Relaxed structures from a DFT study of gaseous SiBr(OMe); name: bromo(methoxo)silicon

They can include metastable forms and fragments. An ion may have rearranged or come apart. Learned potentials proposed many of the starting structures.

The neutral form of SiBr(OMe) (1 Br, 1 C, 3 H, 1 O and 1 Si atoms, singlet), relaxed in ωB97X-D3(BJ):
7
pbc="F F F"
Si -1.767 0.35 0.964
Br -1.711 1.853 -0.755
C 0.746 -0.435 -0.088
O -0.371 -0.455 0.791
H 0.9 -1.444 -0.472
H 0.576 0.256 -0.915
H 1.627 -0.125 0.475

The cation of SiBr(OMe) (1 Br, 1 C, 3 H, 1 O and 1 Si atoms, charge +1, doublet), relaxed in ωB97X-D3(BJ):
7
pbc="F F F"
Si 1.54 0.819 -0.402
Br 1.843 2.824 -1.057
C -0.724 -0.805 0.32
O 0.095 0.321 -0.11
H -1.268 -0.475 1.202
H -0.084 -1.656 0.546
H -1.403 -1.027 -0.499

The anion of SiBr(OMe) (1 Br, 1 C, 3 H, 1 O and 1 Si atoms, charge -1, doublet), relaxed in ωB97X-D3(BJ):
7
pbc="F F F"
Si -1.356 0.246 1.439
Br -1.985 1.831 -0.349
C 0.707 -0.398 -0.244
O -0.414 -0.813 0.489
H 1.262 -1.282 -0.583
H 0.408 0.192 -1.119
H 1.379 0.225 0.367
